Relaxed surfaces of Al4CON2 (I-42m)

Miller indices refer to the conventional cell with roughly a = 4.4 Å, c = 9.0 Å. A slab's termination, or an adsorbate's site, needn't be the most stable one. Unless it was free, the lattice is the bulk crystal's, which may come from another functional.

A (102) slab (20 Al, 5 C, 10 N and 5 O atoms), relaxed in RPBE:
40
Lattice="4.4559 0 0 0 12.7244 0 0 0 20.359" pbc="T T F"
C 0.035 9.622 6.776
N 4.381 0.099 7.022
N 4.377 6.382 7.009
Al 3.581 8.03 7.052
Al 3.507 11.205 7.11
O 4.331 3.306 7.182
Al 3.533 1.649 7.323
Al 3.486 4.874 7.343
Al 1.052 9.677 8.415
Al 1.133 0.068 8.458
O 2.191 8.027 8.54
N 2.199 11.211 8.542
C 2.155 1.701 8.622
N 2.15 4.868 8.616
Al 1.048 6.446 8.56
Al 1.096 3.284 8.722
Al 3.333 8.076 10.129
N 4.418 9.661 10.092
Al 3.284 11.235 10.124
O 4.408 0.121 10.18
Al 3.284 1.73 10.235
Al 3.333 4.889 10.231
C 4.426 6.483 10.18
N 4.418 3.304 10.267
Al 1.096 9.681 11.637
N 2.15 8.097 11.743
C 2.155 11.264 11.737
N 2.199 1.754 11.817
O 2.191 4.939 11.819
Al 1.048 6.519 11.799
Al 1.133 0.173 11.901
Al 1.052 3.289 11.944
Al 3.486 8.091 13.016
Al 3.533 11.316 13.036
Al 3.507 1.76 13.249
O 4.331 9.659 13.177
N 4.381 0.142 13.337
Al 3.581 4.935 13.307
N 4.377 6.584 13.35
C 0.035 3.344 13.583

A (102) slab with H added as an adsorbate (40 Al, 10 C, 1 H, 20 N and 10 O atoms), relaxed in RPBE with the first 48 atoms held:
81
Lattice="8.9119 0 0 0 12.7244 0 0 0 20.359" pbc="T T F"
C 0.035 9.622 5.526
C 4.491 9.622 5.526
N 4.381 0.099 5.772
N 8.837 0.099 5.772
N 4.377 6.382 5.759
N 8.833 6.382 5.759
Al 3.581 8.03 5.802
Al 8.037 8.03 5.802
O 4.331 3.306 5.932
O 8.787 3.306 5.932
Al 3.507 11.205 5.86
Al 7.963 11.205 5.86
Al 3.533 1.649 6.073
Al 7.989 1.649 6.073
Al 3.486 4.874 6.093
Al 7.942 4.874 6.093
Al 1.133 0.068 7.208
Al 5.589 0.068 7.208
Al 1.052 9.677 7.165
Al 5.508 9.677 7.165
Al 1.048 6.446 7.31
Al 5.504 6.446 7.31
O 2.191 8.027 7.29
O 6.647 8.027 7.29
N 2.199 11.211 7.292
N 6.655 11.211 7.292
C 2.155 1.701 7.372
C 6.611 1.701 7.372
N 2.15 4.868 7.366
N 6.606 4.868 7.366
Al 1.096 3.284 7.472
Al 5.552 3.284 7.472
N 4.418 9.661 8.842
N 8.874 9.661 8.842
O 4.408 0.121 8.93
O 8.864 0.121 8.93
C 4.426 6.483 8.93
C 8.882 6.483 8.93
Al 3.333 8.076 8.879
Al 7.789 8.076 8.879
Al 3.284 11.235 8.874
Al 7.74 11.235 8.874
Al 3.284 1.73 8.985
Al 7.74 1.73 8.985
N 4.418 3.304 9.017
N 8.874 3.304 9.017
Al 3.333 4.889 8.981
Al 7.789 4.889 8.981
Al 1.097 9.677 10.388
Al 5.549 9.671 10.39
Al 1.05 6.562 10.544
N 2.171 8.107 10.478
N 6.621 8.099 10.487
C 2.16 11.268 10.487
C 6.606 11.266 10.492
Al 1.123 0.159 10.622
Al 5.585 0.166 10.648
N 2.187 1.766 10.563
N 6.644 1.764 10.59
Al 5.53 3.307 10.63
O 2.205 4.907 10.566
O 6.631 4.916 10.572
Al 5.507 6.54 10.554
Al 1.022 3.295 10.678
Al 3.437 8.087 11.846
Al 7.901 8.094 11.84
Al 3.532 11.294 11.796
Al 7.988 11.301 11.792
O 4.336 9.651 11.931
O 8.796 9.66 11.922
Al 3.43 1.691 11.985
Al 7.99 1.745 11.992
N 4.376 0.14 12.103
N 8.848 0.132 12.077
Al 3.434 5.034 12.059
Al 8.071 4.984 12.082
N 4.395 6.58 12.119
N 8.886 6.612 12.118
C 0.022 3.354 12.341
C 4.354 3.366 12.267
H 5 3.377 13.162

A (102) slab (28 Al, 7 C, 14 N and 7 O atoms), relaxed in r2SCAN:
56
Lattice="4.3874 0 0 0 12.5357 0 0 0 23.3894" pbc="T T F"
C 0.066 9.474 6.827
N 4.322 0.094 7.027
N 4.306 6.304 6.998
Al 3.506 7.929 7.065
Al 3.466 11.028 7.113
O 4.266 3.265 7.154
Al 3.486 1.627 7.279
Al 3.426 4.814 7.282
Al 1.146 0.059 8.416
Al 1.066 9.535 8.439
Al 1.043 6.376 8.512
O 2.181 7.918 8.527
N 2.201 11.051 8.541
C 2.13 1.685 8.567
Al 1.081 3.245 8.633
N 2.119 4.805 8.551
Al 3.276 4.838 10.132
C 4.357 6.394 10.103
Al 3.299 7.985 10.143
N 0.002 9.53 10.088
Al 3.26 11.06 10.122
O 4.36 0.14 10.155
Al 3.235 1.698 10.158
N 4.338 3.263 10.157
Al 1.094 9.576 11.641
Al 1.094 0.14 11.748
N 2.164 1.722 11.711
Al 1.031 3.234 11.719
O 2.153 4.858 11.695
Al 1.031 6.482 11.67
N 2.164 7.994 11.678
C 2.189 11.126 11.695
Al 3.299 1.731 13.247
N 4.338 6.453 13.232
Al 3.235 8.018 13.232
O 4.36 9.577 13.235
N 0.002 0.186 13.301
C 4.357 3.322 13.286
Al 3.276 4.879 13.257
Al 3.26 11.192 13.268
N 2.119 4.911 14.838
Al 1.081 6.471 14.756
C 2.13 8.031 14.823
N 2.201 11.201 14.848
O 2.181 1.798 14.862
Al 1.043 3.34 14.877
Al 1.066 0.181 14.951
Al 1.146 9.658 14.973
Al 3.426 4.902 16.107
Al 3.486 8.089 16.11
O 4.266 6.451 16.236
Al 3.506 1.787 16.324
Al 3.466 11.224 16.277
N 4.306 3.412 16.391
N 4.322 9.622 16.363
C 0.066 0.242 16.562

A (110) slab (16 Al, 4 C, 8 N and 4 O atoms), relaxed in r2SCAN with the first 16 atoms held:
32
Lattice="5.4462 0 0 -1.9119 5.0996 0 0 0 24.8138" pbc="T T F"
N 2.723 0 10.098
Al 2.707 1.899 10.062
N -0.956 2.55 10.098
Al -0.972 4.449 10.134
C 0 0 11.649
Al -0.076 1.897 11.649
O 1.767 2.55 11.649
Al 1.732 4.505 11.649
N 2.723 0 13.2
Al 2.707 1.899 13.236
N -0.956 2.55 13.2
Al -0.972 4.449 13.165
O 0 0 14.751
Al -0.036 1.955 14.751
C 1.767 2.55 14.751
Al 1.691 4.447 14.751
N 2.686 0.048 7.019
N 4.432 2.567 7.019
Al 2.804 1.831 7.187
Al -0.779 4.315 7.156
O 5.434 0.008 8.452
Al -0.047 1.959 8.497
Al 1.683 4.456 8.497
C 1.738 2.57 8.559
N 2.726 0.012 16.332
Al 2.701 1.903 16.298
N 4.48 2.543 16.332
Al -0.951 4.433 16.482
Al 0.092 1.779 17.665
O 1.664 2.621 17.723
Al 1.901 4.389 17.665
C -1.861 5.064 18.036

A (215) slab (32 Al, 8 C, 16 N and 8 O atoms), relaxed in r2SCAN with the first 24 atoms held:
64
Lattice="8.2559 0 0 -2.427 7.8911 0 0 0 24.3606" pbc="T T F"
Al 5.996 1.101 10.282
N 4.223 1.759 10.457
Al 5.405 6.389 10.617
O 3.593 7.103 10.788
Al -1.121 3.835 10.928
N 5.389 4.557 11.118
Al 0.688 1.307 11.324
C 7.186 2.01 11.449
Al 0.072 6.697 11.604
N -1.701 7.355 11.78
Al 1.908 4.093 11.94
O 0.095 4.808 12.11
Al 3.638 1.54 12.25
N 1.892 2.262 12.441
Al 3.02 6.903 12.647
C 1.261 7.606 12.772
Al 4.831 4.402 12.927
N 3.058 5.059 13.102
Al 6.666 1.798 13.262
O 4.854 2.513 13.433
Al 5.97 7.135 13.573
N 4.223 7.857 13.764
Al -0.477 4.607 13.969
C 6.02 5.311 14.094
Al 2.016 1.905 6.62
C 3.369 0.924 7.373
N 0.402 2.384 7.351
Al 5.126 0.223 7.519
N 3.014 6.359 7.815
Al 4.637 5.601 7.935
Al 6.765 3.036 8.061
O 5.112 3.88 8.173
Al 0.001 0.738 8.337
N 6.429 1.248 8.427
C 5.973 6.733 8.661
Al -0.572 5.976 8.843
Al 1.148 3.291 8.976
N -0.508 4.163 9.164
Al 3.043 0.84 9.3
Al 2.365 6.09 9.548
O 1.291 1.461 9.607
N 0.674 6.891 9.798
Al 4.248 3.559 9.952
C 2.447 4.244 10.015
Al 1.301 2.087 14.237
N -0.461 2.788 14.376
Al 0.867 7.414 14.624
O 1.413 0.181 14.652
Al 2.533 4.827 15.019
N 0.785 5.569 15.092
C 2.362 2.923 15.613
Al 3.69 7.717 15.66
N 4.388 0.406 15.788
Al 4.13 2.2 15.758
O 3.719 5.902 15.917
Al 5.375 5.098 15.968
Al 6.942 2.719 16.209
Al -1.727 7.649 16.328
N 5.32 3.35 16.404
C 7.704 1.037 16.685
Al -0.077 5.313 16.681
Al 1.036 2.401 16.886
N -1.614 6.063 17.02
O -0.056 3.697 17.271

A (211) slab (24 Al, 6 C, 12 N and 6 O atoms), relaxed in r2SCAN with the first 18 atoms held:
48
Lattice="5.4462 0 0 0.1447 8.2546 0 0 0 25.1521" pbc="T T F"
Al 2.851 4.76 10.526
C 3.679 1.197 10.793
Al 1.876 1.748 11.017
N 2.868 6.506 11.272
Al 1.084 7.096 11.55
O 1.912 3.56 11.751
Al 5.515 4.165 11.997
N 0.956 0.614 12.231
Al 4.618 1.231 12.442
C 0.145 5.923 12.71
Al 3.788 6.474 12.933
N 4.635 2.977 13.189
Al 2.851 3.567 13.467
O 3.679 0.031 13.668
Al 1.836 0.636 13.914
N 2.868 5.34 14.147
Al 1.084 5.956 14.359
C 1.912 2.394 14.626
Al 3.311 0.638 7.177
C 4.996 7.548 7.387
N 4.751 6.233 7.539
Al 2.929 5.99 7.852
O 3.749 2.211 8.048
Al 2.012 2.764 8.156
N 2.699 7.672 8.517
Al 0.851 0.071 8.576
C 1.951 4.631 8.73
Al 0.184 5.362 9.061
N 0.929 1.779 9.365
Al 4.627 2.385 9.612
O 0.156 7.092 9.925
Al 3.735 7.703 10.114
N 4.66 4.193 10.255
Al 0.129 3.022 14.801
N 1.109 7.69 15.132
Al 4.663 0.072 15.393
O 5.526 4.763 15.454
Al 3.77 5.289 15.79
N 4.677 1.836 16.083
Al 2.903 2.418 16.308
C 3.779 7.136 16.525
Al 1.975 7.694 16.857
N 3.067 4.123 17.025
O 1.823 1.206 17.382
Al 0.4 2.288 17.448
Al 1.498 4.657 17.68
Al 4.886 6.646 17.884
N 1.159 6.421 18.055

A (213) slab (56 Al, 14 C, 28 N and 14 O atoms), relaxed in r2SCAN with the first 42 atoms held:
112
Lattice="9.8104 0 0 -1.9621 10.7143 0 0 0 25.3962" pbc="T T F"
O 4.905 2.695 10.649
O 3.924 8.052 10.649
Al 8.328 1.489 10.895
Al 7.347 6.846 10.895
N 6.867 0.286 11.059
N 5.886 5.643 11.059
Al -0.524 4.452 11.241
Al -1.505 9.809 11.241
C 7.848 3.234 11.469
C 6.867 8.591 11.469
Al 1.483 1.991 11.658
Al 0.502 7.348 11.658
N 0 0.825 11.878
N -0.981 6.182 11.878
Al 2.486 5.004 12.08
Al 1.505 10.361 12.08
O 0.981 3.773 12.288
O 0 9.13 12.288
Al 4.403 2.567 12.535
Al 3.422 7.924 12.535
N 2.943 1.364 12.698
N 1.962 6.721 12.698
Al 6.343 0.173 12.88
Al 5.362 5.53 12.88
C 3.924 4.312 13.108
C 2.943 9.669 13.108
Al 7.369 3.069 13.298
Al 6.388 8.426 13.298
N 5.886 1.903 13.518
N 4.905 7.26 13.518
Al 9.354 0.724 13.719
Al 8.373 6.081 13.719
O 6.867 4.851 13.928
O 5.886 10.208 13.928
Al 0.479 3.645 14.174
Al -0.502 9.002 14.174
N 8.829 2.442 14.338
N 7.848 7.799 14.338
Al 2.419 1.251 14.52
Al 1.438 6.608 14.52
C 0.981 0.033 14.747
C 0 5.39 14.747
N 8.029 8.551 7.294
Al 4.173 1.693 7.448
Al 3.278 7.028 7.407
O 2.854 0.63 7.484
O 1.99 5.91 7.451
N 4.017 3.429 7.812
Al 5.286 4.642 7.75
N 2.966 8.739 7.794
Al 4.268 9.918 7.838
C 5.035 6.479 8.002
Al 6.516 7.72 7.951
C 5.868 1.035 8.056
Al 7.252 2.229 8.236
Al 7.512 10.021 8.25
N 6.907 4 8.468
N 5.821 9.397 8.633
Al 8.262 5.145 8.721
Al -0.569 8.248 8.689
O 8.852 1.69 8.823
Al 0.462 2.788 9.046
Al 1.476 5.811 9.112
O 7.796 6.763 9.117
Al 2.435 0.418 9.172
N 0.014 4.539 9.33
Al 3.333 3.477 9.518
Al 2.285 8.754 9.507
N -0.946 9.978 9.469
C 1.987 2.184 9.828
C 0.853 7.516 9.755
Al 5.383 0.899 10.041
Al 4.445 6.331 9.988
N 2.947 5.179 10.203
N 1.955 10.479 10.212
Al 5.403 9.272 10.489
Al 6.328 3.907 10.556
Al 3.398 4.189 14.919
Al 2.444 9.611 14.968
N 2.003 2.978 15.149
N 1.023 8.349 15.217
O 3.982 0.654 15.322
Al 5.38 1.83 15.316
Al 4.42 7.2 15.377
O 2.933 5.986 15.523
N 4.924 3.616 15.853
Al 6.476 4.723 15.879
N 3.874 8.905 16.004
Al 5.378 10.096 15.988
Al 7.332 7.742 16.237
Al 8.339 2.376 16.312
C 5.898 6.469 16.397
C 6.767 1.179 16.513
N 7.911 4.089 16.747
Al -0.468 5.23 16.652
N 6.875 9.439 16.718
Al -1.55 10.661 16.657
Al 0.153 8.416 16.867
Al 1.54 2.873 17.023
O -0.92 7.048 17.038
O 0.115 1.735 17.058
N 1.077 4.579 17.525
Al 2.354 5.776 17.484
Al 4.497 3.478 17.622
N -0.178 9.931 17.715
Al 3.4 8.699 17.821
Al 5.463 0.935 17.871
C 3.414 2.01 17.978
Al 5.012 6.393 18.027
Al 3.089 0.139 18.427
C 3.325 6.951 18.555
N 2.8 10.185 18.602

A (101) slab (24 Al, 6 C, 12 N and 6 O atoms), relaxed in r2SCAN with the first 18 atoms held:
48
Lattice="5.4462 0 0 -1.9119 8.0314 0 0 0 25.7391" pbc="T T F"
O 3.679 3.174 10.9
O 0 7.19 10.9
Al 0.972 0.798 11.404
Al 2.74 4.814 11.404
N 4.635 0.357 11.885
N 0.956 4.373 11.885
Al 3.715 1.933 12.41
Al 0.036 5.949 12.41
C 1.912 1.555 12.87
C 3.679 5.571 12.87
Al 0.972 3.14 13.329
Al 2.74 7.155 13.329
N 4.635 2.754 13.854
N 0.956 6.769 13.854
Al 1.988 0.351 14.335
Al 3.755 4.367 14.335
O 1.912 3.952 14.839
O -1.767 7.968 14.839
O 1.701 6.365 7.035
Al 0.907 7.741 7.63
Al 4.282 4.05 7.741
N 2.621 3.597 7.93
N -0.837 7.654 8.022
Al 1.778 5.195 8.314
Al 0.129 0.987 8.627
C 3.727 0.846 8.87
C -0.002 4.784 8.943
Al 2.694 2.376 9.313
Al -1.012 6.391 9.33
N 2.68 5.989 9.908
N 0.968 1.993 9.951
Al 0.059 3.569 10.423
Al 1.836 7.609 10.386
Al 4.651 1.552 15.311
Al 0.976 5.578 15.353
N 2.877 1.132 15.799
N -0.79 5.14 15.825
Al 2.009 2.717 16.394
Al 3.763 6.656 16.45
C 0.114 2.41 16.756
C 1.952 6.346 16.889
Al 0.874 7.844 17.108
Al -0.856 3.965 17.445
N 2.839 3.556 17.762
N -0.763 7.585 17.788
Al 0.367 1.085 17.972
Al 1.706 4.899 18.142
O 0.135 4.622 18.718

A (213) slab (28 Al, 7 C, 14 N and 7 O atoms), relaxed in r2SCAN with the first 22 atoms held:
56
Lattice="5.4462 0 0 1.7672 9.65 0 0 0 25.195" pbc="T T F"
O 1.912 1.645 10.448
Al 3.715 4.794 10.694
N 4.635 3.141 10.857
Al 6.419 6.27 11.04
C 1.912 4.637 11.267
Al 3.755 7.801 11.457
N 4.635 6.133 11.677
Al 6.419 9.331 11.878
O 1.912 7.629 12.087
Al 1.947 1.128 12.333
N 4.635 9.125 12.497
Al 4.651 2.605 12.679
C 5.591 0.971 12.907
Al 1.988 4.136 13.097
N 2.868 2.467 13.317
Al 4.651 5.665 13.518
O 5.591 3.963 13.726
Al 1.947 7.112 13.973
N 2.868 5.459 14.136
Al 4.651 8.589 14.319
C 5.591 6.955 14.546
Al 0.221 0.47 14.736
Al 2.786 0.827 7.23
O 5.395 9.002 7.274
N 1.046 0.904 7.613
Al 5.542 2.384 7.597
Al 2.741 4.056 7.799
C 3.682 2.415 7.851
Al 5.536 5.466 8.236
N 0.957 3.853 8.371
Al 2.728 6.917 8.682
O 3.759 5.292 8.867
Al 5.46 8.478 8.931
N 6.377 6.799 9.162
Al 0.895 0.22 9.313
C 3.648 8.257 9.588
Al 3.727 1.83 9.812
N 4.587 0.156 10.01
Al 0.979 3.309 10.298
N 2.885 8.478 14.969
O 3.794 0.366 15.107
Al 2.866 1.947 15.118
Al 5.602 3.473 15.728
N 1.055 1.8 15.761
Al 2.893 4.974 16.062
C 3.753 3.212 16.316
N 1.088 4.868 16.406
Al 5.682 6.487 16.505
O 3.867 6.37 16.844
Al 2.992 7.952 16.832
Al 0.995 1.127 17.481
N 6.741 7.672 17.47
Al 3.683 1.908 17.694
C 4.162 9.556 17.767
Al 5.958 9.057 18.2
N 4.994 1.022 18.492

A (314) slab (36 Al, 9 C, 18 N and 9 O atoms), relaxed in r2SCAN with the first 32 atoms held:
72
Lattice="5.4462 0 0 -1.9119 13.4163 0 0 0 25.1225" pbc="T T F"
O 1.912 0.931 10.498
Al 0.972 2.646 10.499
C 3.679 7.639 10.498
Al 2.74 9.288 10.471
N 4.635 2.366 11.087
Al 3.715 4.027 11.127
N 0.956 9.074 11.087
Al 0.076 10.757 11.073
C 1.912 3.801 11.677
Al 0.972 5.45 11.651
O 3.679 10.509 11.677
Al 2.74 12.224 11.678
Al 1.947 0.188 12.306
N 4.635 5.235 12.266
Al 3.755 6.918 12.252
N 0.956 11.943 12.266
Al 4.651 1.611 12.83
O 1.912 6.67 12.856
Al 0.972 8.385 12.857
C -1.767 13.378 12.856
N 2.868 1.397 13.446
Al 1.988 3.08 13.431
N -0.811 8.105 13.446
Al 3.715 9.766 13.485
O 0.145 2.831 14.035
Al 4.651 4.547 14.036
C 1.912 9.54 14.035
Al 0.972 11.189 14.009
N 2.868 4.266 14.625
N -0.811 10.974 14.625
Al -1.691 12.657 14.61
Al 1.947 5.927 14.665
O 1.761 12.433 7.066
Al 2.8 0.446 7.226
N 1.061 0.55 7.586
Al 0.098 1.996 7.745
C 3.693 1.977 8.021
Al 2.742 3.552 8.236
O -0.079 8.51 8.224
Al -0.889 10.021 8.354
Al 1.829 11.604 8.611
N 0.942 3.418 8.672
Al 0.071 5.053 8.708
N 2.831 10.102 8.827
Al -1.053 12.998 9.148
O 3.702 4.793 9.303
C -0.001 11.435 9.274
Al 2.727 6.446 9.495
Al 3.715 1.148 9.904
N 0.938 6.192 9.85
Al 0.054 7.931 9.854
N 2.672 12.927 9.889
O 1.896 12.504 14.968
Al 2.852 0.595 15.135
C 0.102 5.772 15.19
Al -0.841 7.475 15.277
N 2.842 7.136 15.682
N 1.057 0.41 15.823
Al 2.012 8.782 15.877
Al 0.116 2 16.02
Al 2.732 3.248 16.239
O 0.187 8.674 16.254
Al -0.677 10.253 16.427
C 3.736 1.68 16.529
Al 0.42 4.858 16.722
N 1.081 3.27 16.979
N 3.072 9.835 17.011
Al -0.951 12.881 17.449
C 0.502 11.725 17.542
Al 3.578 0.105 17.684
Al 2.262 11.092 17.926
N 3.045 12.689 18.42

A (111) slab (28 Al, 7 C, 14 N and 7 O atoms), relaxed in r2SCAN with the first 21 atoms held:
56
Lattice="6.2047 0 0 -3.1023 9.4748 0 0 0 23.839" pbc="T T F"
Al 0 1.576 9.959
N 1.551 2.623 10.284
N 4.653 2.623 10.284
Al -1.587 8.395 10.642
Al 1.587 8.395 10.642
C 0 0 11.016
O 3.102 0 11.016
Al 0 5.829 11.357
Al 3.102 5.806 11.424
N -1.551 6.852 11.749
N 1.551 6.852 11.749
Al 1.587 3.15 12.108
Al 4.618 3.15 12.108
O 0 4.23 12.482
C 3.102 4.23 12.482
Al 0 0.584 12.823
Al 3.102 0.56 12.89
N 1.551 1.607 13.215
N 4.653 1.607 13.215
Al -1.516 7.379 13.573
Al 1.516 7.379 13.573
Al 3.102 2.64 7.17
Al 0 2.834 7.245
N 1.592 3.581 7.35
N 4.613 3.581 7.35
Al -1.682 9.362 7.656
Al 1.682 9.362 7.656
C 3.102 0.847 7.867
O 0 1.15 8.092
Al 3.102 6.928 8.463
Al 0 6.848 8.707
N -1.54 7.835 8.786
N 1.54 7.835 8.786
Al 1.54 4.156 9.135
Al 4.665 4.156 9.135
O 3.102 5.294 9.35
C 0 5.198 9.52
Al 3.102 1.565 9.886
O 3.102 8.325 13.646
C 0 8.451 13.948
Al 3.102 4.703 14.379
Al 0 4.851 14.423
N -1.578 5.821 14.715
N 1.578 5.821 14.715
Al 1.595 2.044 15.141
Al 4.609 2.044 15.141
C 0 3.111 15.181
O 3.102 3.094 15.242
Al 0 9.1 15.88
N 1.574 0.557 16.178
N 4.631 0.557 16.178
Al -1.592 6.722 16.357
Al 1.592 6.722 16.357
Al 3.102 9.285 16.622
O 0 7.369 16.708
C 3.102 7.425 17.141

A (101) slab (24 Al, 6 C, 12 N and 6 O atoms), relaxed in r2SCAN:
48
Lattice="4.3874 0 0 0 9.9698 0 0 0 25.7391" pbc="T T F"
O 0.074 3.987 7.028
Al 3.548 2.69 7.643
Al 1.019 7.272 7.704
N 4.36 1.093 7.965
N 2.157 6.011 7.958
Al 1.122 4.505 8.314
Al 3.41 9.735 8.627
C 2.211 3.055 8.933
C 4.264 8.075 8.894
Al 1.146 1.559 9.314
Al 3.266 6.447 9.344
N 2.158 0.075 9.95
N 0.004 5.066 9.904
Al 3.268 3.621 10.397
Al 1.068 8.586 10.404
O 4.379 2.095 10.931
O 2.166 7.096 10.88
Al 3.259 0.61 11.433
Al 1.049 5.53 11.383
N 2.183 4.098 11.885
N 4.361 9.079 11.864
Al 1.108 2.623 12.407
Al 3.289 7.605 12.407
C 4.367 6.112 12.846
C 2.173 1.119 12.893
Al 3.301 4.609 13.332
Al 1.095 9.597 13.332
N 4.376 3.134 13.854
N 2.167 8.122 13.875
Al 1.065 6.622 14.307
Al 3.243 1.702 14.356
O 2.186 5.137 14.808
O 4.359 0.135 14.86
Al 1.074 3.611 15.342
Al 3.262 8.616 15.335
N 2.197 2.166 15.835
N 4.352 7.157 15.789
Al 1.073 0.785 16.395
Al 3.339 5.672 16.425
C 0.017 4.177 16.806
C 2.07 9.127 16.845
Al 1.216 7.466 17.112
Al 3.316 2.727 17.426
N 4.351 1.22 17.781
N 2.166 6.139 17.774
Al 3.212 9.93 18.035
Al 1.354 4.542 18.096
O 2.268 3.245 18.711

A (103) slab (40 Al, 10 C, 20 N and 10 O atoms), relaxed in r2SCAN with the first 30 atoms held:
80
Lattice="8.2559 0 0 2.3315 8.4593 0 0 0 26.2575" pbc="T T F"
N 6.555 2.744 10.936
N 7.721 6.974 10.936
Al 8.328 3.367 11.21
Al 9.494 7.597 11.21
C 1.261 1.928 11.553
C 2.427 6.158 11.553
Al 3.02 2.555 11.895
Al 4.186 6.784 11.895
N 4.223 1.111 12.169
N 5.389 5.341 12.169
Al 5.97 1.794 12.472
Al 7.135 6.024 12.472
O 7.186 0.295 12.786
O 8.351 4.525 12.786
Al 0.742 0.959 13.1
Al 1.908 5.189 13.1
N 3.058 3.708 13.403
N 4.223 7.938 13.403
Al 3.665 0.102 13.678
Al 4.831 4.331 13.678
C 6.02 2.892 14.02
C 7.186 7.121 14.02
Al 7.778 3.519 14.362
Al 8.944 7.748 14.362
N 0.726 2.075 14.637
N 1.892 6.305 14.637
Al 2.472 2.758 14.94
Al 3.638 6.988 14.94
O 3.688 1.259 15.254
O 4.854 5.489 15.254
N 5.177 7.32 7.064
Al 1.612 0.132 7.259
N 4.277 3.702 7.337
Al 5.983 3.725 7.801
Al 4.435 5.683 7.811
Al 6.737 7.795 7.856
O 7.257 2.515 8.012
O 8.276 6.856 7.999
Al 9.973 7.384 8.255
N 1.836 1.661 8.364
N 2.773 5.972 8.428
Al 3.633 2.412 8.473
Al 8.875 2.99 8.486
C 4.714 0.891 8.968
C 6.001 5.218 8.984
Al 6.487 1.499 9.449
Al 7.748 5.795 9.429
N 7.742 0.146 9.704
N 8.936 4.339 9.69
Al 2.441 5.067 9.984
Al 1.278 0.703 10.093
O 3.614 3.573 10.33
O 4.795 7.879 10.544
Al 5.394 4.26 10.597
Al 6.521 8.444 10.639
Al 5.457 1.869 15.512
Al 6.658 6.191 15.597
N 7.798 4.708 15.843
N 6.623 0.423 15.913
Al 8.39 1.027 16.137
Al 9.541 5.35 16.161
C 2.488 3.914 16.484
C 3.705 8.085 16.544
Al 4.271 4.449 16.86
N 5.454 3.012 17
Al 3.128 0.116 17.086
Al 7.209 3.68 17.244
N 6.747 7.166 17.312
O 8.456 2.274 17.586
O 9.642 6.521 17.591
Al 8.506 7.946 17.57
Al 1.985 2.669 17.768
Al 3.138 6.811 17.818
N 3.168 1.462 18.348
N 4.376 5.607 18.308
Al 4.889 1.978 18.48
Al 6.144 5.849 18.617
C 6.329 0.824 19.036
C 7.101 4.231 19.118
Al 7.418 2.343 19.361

A (103) slab (40 Al, 10 C, 20 N and 10 O atoms), relaxed in r2SCAN:
80
Lattice="4.3874 0 0 0 15.9182 0 0 0 26.2575" pbc="T T F"
C 4.212 15.749 6.958
Al 3.425 1.532 7.451
Al 1.464 9.34 7.507
N 4.322 3.081 7.578
N 2.172 11.004 7.574
Al 3.494 4.577 8.132
Al 1.358 12.523 8.099
O 4.248 6.193 8.346
O 2.147 14.123 8.387
Al 3.254 7.722 8.509
Al 1.074 15.583 8.501
N 2.159 1.21 8.774
N 0.056 9.171 8.76
Al 3.437 10.761 8.892
Al 1.123 2.786 8.978
C 2.117 4.354 9.397
C 4.385 12.315 9.393
Al 1.075 5.922 9.766
Al 3.308 13.844 9.784
N 2.172 7.422 10.049
N 4.362 15.378 10.044
Al 3.247 0.947 10.353
Al 1.08 8.933 10.373
O 4.346 2.521 10.654
O 2.171 10.481 10.696
Al 3.222 4.089 10.975
Al 1.069 12.03 10.978
N 4.353 5.583 11.286
N 2.181 13.543 11.296
Al 3.294 7.136 11.555
Al 1.106 15.084 11.552
C 2.158 0.712 11.888
C 4.361 8.666 11.887
Al 1.077 2.235 12.228
Al 3.286 10.199 12.226
N 2.154 3.776 12.504
N 4.369 11.737 12.502
Al 1.036 5.279 12.819
Al 3.243 13.226 12.823
O 2.167 6.845 13.13
O 4.36 14.812 13.128
Al 3.23 0.459 13.439
Al 1.049 8.431 13.435
N 4.348 1.963 13.753
N 2.175 9.92 13.755
Al 3.271 3.503 14.029
Al 1.093 11.457 14.031
C 4.352 5.027 14.37
C 2.168 12.99 14.37
Al 3.299 6.573 14.706
Al 1.101 14.521 14.703
N 2.16 0.155 14.972
N 4.375 8.114 14.961
Al 1.028 1.649 15.282
Al 3.262 9.626 15.279
O 2.152 3.218 15.604
O 4.365 11.176 15.561
Al 1.054 4.792 15.905
Al 3.274 12.724 15.885
N 2.169 6.278 16.213
N 4.366 14.234 16.208
Al 1.115 7.813 16.473
Al 3.269 15.734 16.492
C 4.311 1.384 16.86
C 2.191 9.342 16.864
Al 3.317 2.953 17.28
Al 1.244 10.896 17.366
N 4.352 4.529 17.484
N 2.25 12.486 17.497
Al 1.061 13.935 17.748
Al 3.267 6.074 17.756
O 4.341 7.534 17.87
O 2.055 15.463 17.911
Al 1.3 1.162 18.125
Al 3.552 9.134 18.158
N 2.128 2.657 18.68
N 4.365 10.653 18.683
Al 1.231 4.206 18.807
Al 3.658 12.317 18.75
C 2.019 5.908 19.3

A (103) slab (20 Al, 5 C, 10 N and 5 O atoms), relaxed in r2SCAN with the first 14 atoms held:
40
Lattice="4.3874 0 0 -2.1937 7.9591 0 0 0 25.9151" pbc="T T F"
Al -1.122 4.088 10.975
N 0 5.59 11.278
Al -1.072 7.134 11.553
C 2.194 0.704 11.895
Al 1.122 2.233 12.237
N 2.194 3.776 12.512
Al 1.072 5.278 12.815
O 2.194 6.849 13.129
Al 3.265 0.46 13.443
N 0 1.962 13.746
Al 3.316 3.506 14.02
C 0 5.035 14.362
Al -1.072 6.564 14.705
N 2.194 0.149 14.979
C 2.025 7.794 6.971
Al 3.455 1.553 7.448
N -0.028 3.095 7.576
Al -0.859 4.605 8.096
O -0.041 6.18 8.39
Al -1.097 7.651 8.503
N 2.192 1.224 8.778
Al 1.161 2.806 8.974
C 2.182 4.352 9.399
Al 1.129 5.901 9.774
N 2.19 7.428 10.044
Al 3.277 0.961 10.356
O 0.001 2.522 10.664
Al 1.077 1.661 15.278
O 2.192 3.217 15.567
Al 1.103 4.774 15.879
N 2.199 6.277 16.211
Al 1.111 7.786 16.497
C -0.019 1.379 16.863
Al 3.436 2.955 17.338
N 0.072 4.536 17.488
Al -1.103 5.998 17.749
O -0.098 7.519 17.922
Al 1.368 1.2 18.124
N 2.182 2.706 18.672
Al 1.478 4.373 18.742
